Relaxed structures from a DFT study of GaAs (F-43m); under a constant hydrostatic pressure of 4 GPa, in tension along [111]

They can include metastable forms, forms that only their symmetry keeps from distorting, and reference structures, such as a clean host or a free molecule. Many lattices were held, and may come from another functional.

The crystal (GaAs), relaxed in r2SCAN with its tensile strain held at 1% and its other strains free, under a hydrostatic pressure of 4 GPa:
{"group": "R3m", "cell": {"a": 3.936, "c": 9.757}, "sites": [["As", "3a", 0, 0, 0.2494], ["Ga", "3a", 0, 0, 0.0006]]}

The crystal (GaAs), relaxed in r2SCAN with its tensile strain held at 2.5% and its other strains free, under a hydrostatic pressure of 4 GPa:
{"group": "R3m", "cell": {"a": 3.924, "c": 9.902}, "sites": [["As", "3a", 0, 0, 0.7514], ["Ga", "3a", 0, 0, 0.9986]]}

The crystal (GaAs), relaxed in r2SCAN with its tensile strain held at 5% and its other strains free, under a hydrostatic pressure of 4 GPa:
{"group": "R3m", "cell": {"a": 3.907, "c": 10.143}, "sites": [["As", "3a", 0, 0, 0.7524], ["Ga", "3a", 0, 0, 0.9976]]}

The crystal (GaAs), relaxed in r2SCAN with its tensile strain held at 7.5% and its other strains free, under a hydrostatic pressure of 4 GPa:
{"group": "R3m", "cell": {"a": 3.893, "c": 10.385}, "sites": [["As", "3a", 0, 0, 0.7531], ["Ga", "3a", 0, 0, 0.9969]]}

The crystal (GaAs), relaxed in r2SCAN with its tensile strain held at 10% and its other strains free, under a hydrostatic pressure of 4 GPa:
{"group": "R3m", "cell": {"a": 3.882, "c": 10.626}, "sites": [["As", "3a", 0, 0, 0.2465], ["Ga", "3a", 0, 0, 0.0035]]}

The crystal (GaAs), relaxed in r2SCAN with its tensile strain held at 12.5% and its other strains free, under a hydrostatic pressure of 4 GPa:
{"group": "R3m", "cell": {"a": 3.872, "c": 10.868}, "sites": [["As", "3a", 0, 0, 0.2465], ["Ga", "3a", 0, 0, 0.0035]]}

The crystal (GaAs), relaxed in r2SCAN with its tensile strain held at 15% and its other strains free, under a hydrostatic pressure of 4 GPa:
{"group": "R3m", "cell": {"a": 3.866, "c": 11.109}, "sites": [["As", "3a", 0, 0, 0.7529], ["Ga", "3a", 0, 0, 0.9971]]}

The crystal (GaAs), relaxed in r2SCAN with its tensile strain held at 20% and its other strains free, under a hydrostatic pressure of 4 GPa:
{"group": "R3m", "cell": {"a": 3.864, "c": 11.592}, "sites": [["As", "3a", 0, 0, 0.7501], ["Ga", "3a", 0, 0, 0.9999]]}

The crystal (GaAs), relaxed in r2SCAN with its tensile strain held at 22.5% and its other strains free, under a hydrostatic pressure of 4 GPa:
{"group": "R3m", "cell": {"a": 3.868, "c": 11.834}, "sites": [["As", "3a", 0, 0, 0.2524], ["Ga", "3a", 0, 0, 0.9976]]}

The crystal (GaAs), relaxed in r2SCAN with its tensile strain held at 17.5% and its other strains free, under a hydrostatic pressure of 4 GPa:
{"group": "R3m", "cell": {"a": 3.864, "c": 11.351}, "sites": [["As", "3a", 0, 0, 0.2483], ["Ga", "3a", 0, 0, 0.0017]]}

The crystal (GaAs), relaxed in PBEsol with its tensile strain held at 1% and its other strains free, under a hydrostatic pressure of 4 GPa:
{"group": "R3m", "cell": {"a": 3.927, "c": 9.737}, "sites": [["As", "3a", 0, 0, 0.7506], ["Ga", "3a", 0, 0, 0.9994]]}

The crystal (GaAs), relaxed in PBEsol with its tensile strain held at 2.5% and its other strains free, under a hydrostatic pressure of 4 GPa:
{"group": "R3m", "cell": {"a": 3.915, "c": 9.881}, "sites": [["As", "3a", 0, 0, 0.7515], ["Ga", "3a", 0, 0, 0.9985]]}

The crystal (GaAs), relaxed in PBEsol with its tensile strain held at 5% and its other strains free, under a hydrostatic pressure of 4 GPa:
{"group": "R3m", "cell": {"a": 3.896, "c": 10.122}, "sites": [["As", "3a", 0, 0, 0.7526], ["Ga", "3a", 0, 0, 0.9974]]}

The crystal (GaAs), relaxed in PBEsol with its tensile strain held at 7.5% and its other strains free, under a hydrostatic pressure of 4 GPa:
{"group": "R3m", "cell": {"a": 3.88, "c": 10.363}, "sites": [["As", "3a", 0, 0, 0.2465], ["Ga", "3a", 0, 0, 0.0035]]}

The crystal (GaAs), relaxed in PBEsol with its tensile strain held at 10% and its other strains free, under a hydrostatic pressure of 4 GPa:
{"group": "R3m", "cell": {"a": 3.868, "c": 10.604}, "sites": [["As", "3a", 0, 0, 0.754], ["Ga", "3a", 0, 0, 0.996]]}

The crystal (GaAs), relaxed in PBEsol with its tensile strain held at 12.5% and its other strains free, under a hydrostatic pressure of 4 GPa:
{"group": "R3m", "cell": {"a": 3.857, "c": 10.845}, "sites": [["As", "3a", 0, 0, 0.7541], ["Ga", "3a", 0, 0, 0.9959]]}

The crystal (GaAs), relaxed in PBEsol with its tensile strain held at 15% and its other strains free, under a hydrostatic pressure of 4 GPa:
{"group": "R3m", "cell": {"a": 3.848, "c": 11.086}, "sites": [["As", "3a", 0, 0, 0.2458], ["Ga", "3a", 0, 0, 0.0042]]}

The crystal (GaAs), relaxed in PBEsol with its tensile strain held at 17.5% and its other strains free, under a hydrostatic pressure of 4 GPa:
{"group": "R3m", "cell": {"a": 3.842, "c": 11.327}, "sites": [["As", "3a", 0, 0, 0.7534], ["Ga", "3a", 0, 0, 0.9966]]}

The crystal (GaAs), relaxed in PBEsol with its tensile strain held at 22.5% and its other strains free, under a hydrostatic pressure of 4 GPa:
{"group": "R3m", "cell": {"a": 3.841, "c": 11.809}, "sites": [["As", "3a", 0, 0, 0.7503], ["Ga", "3a", 0, 0, 0.9997]]}

The crystal (GaAs), relaxed in PBEsol with its tensile strain held at 21.25% and its other strains free, under a hydrostatic pressure of 4 GPa:
{"group": "R3m", "cell": {"a": 3.838, "c": 11.689}, "sites": [["As", "3a", 0, 0, 0.2485], ["Ga", "3a", 0, 0, 0.0015]]}

The crystal (GaAs), relaxed in PBEsol with its tensile strain held at 20% and its other strains free, under a hydrostatic pressure of 4 GPa:
{"group": "R3m", "cell": {"a": 3.839, "c": 11.568}, "sites": [["As", "3a", 0, 0, 0.7521], ["Ga", "3a", 0, 0, 0.9979]]}

The crystal (GaAs), relaxed in RPBE with its tensile strain held at 1% and its other strains free, under a hydrostatic pressure of 4 GPa:
{"group": "R3m", "cell": {"a": 4.012, "c": 9.947}, "sites": [["As", "3a", 0, 0, 0.2494], ["Ga", "3a", 0, 0, 0.0006]]}

The crystal (GaAs), relaxed in RPBE with its tensile strain held at 2.5% and its other strains free, under a hydrostatic pressure of 4 GPa:
{"group": "R3m", "cell": {"a": 4.001, "c": 10.095}, "sites": [["As", "3a", 0, 0, 0.7513], ["Ga", "3a", 0, 0, 0.9987]]}

The crystal (GaAs), relaxed in RPBE with its tensile strain held at 5% and its other strains free, under a hydrostatic pressure of 4 GPa:
{"group": "R3m", "cell": {"a": 3.985, "c": 10.341}, "sites": [["As", "3a", 0, 0, 0.7522], ["Ga", "3a", 0, 0, 0.9978]]}

The crystal (GaAs), relaxed in RPBE with its tensile strain held at 7.5% and its other strains free, under a hydrostatic pressure of 4 GPa:
{"group": "R3m", "cell": {"a": 3.972, "c": 10.587}, "sites": [["As", "3a", 0, 0, 0.7528], ["Ga", "3a", 0, 0, 0.9972]]}

The crystal (GaAs), relaxed in RPBE with its tensile strain held at 10% and its other strains free, under a hydrostatic pressure of 4 GPa:
{"group": "R3m", "cell": {"a": 3.961, "c": 10.833}, "sites": [["As", "3a", 0, 0, 0.7531], ["Ga", "3a", 0, 0, 0.9969]]}

The crystal (GaAs), relaxed in RPBE with its tensile strain held at 12.5% and its other strains free, under a hydrostatic pressure of 4 GPa:
{"group": "R3m", "cell": {"a": 3.951, "c": 11.079}, "sites": [["As", "3a", 0, 0, 0.7531], ["Ga", "3a", 0, 0, 0.9969]]}

The crystal (GaAs), relaxed in RPBE with its tensile strain held at 15% and its other strains free, under a hydrostatic pressure of 4 GPa:
{"group": "R3m", "cell": {"a": 3.945, "c": 11.326}, "sites": [["As", "3a", 0, 0, 0.2476], ["Ga", "3a", 0, 0, 0.0024]]}

The crystal (GaAs), relaxed in RPBE with its tensile strain held at 20% and its other strains free, under a hydrostatic pressure of 4 GPa:
{"group": "R3m", "cell": {"a": 3.942, "c": 11.818}, "sites": [["As", "3a", 0, 0, 0.7494], ["Ga", "3a", 0, 0, 0.0006]]}

The crystal (GaAs), relaxed in RPBE with its tensile strain held at 17.5% and its other strains free, under a hydrostatic pressure of 4 GPa:
{"group": "R3m", "cell": {"a": 3.942, "c": 11.572}, "sites": [["As", "3a", 0, 0, 0.7512], ["Ga", "3a", 0, 0, 0.9988]]}
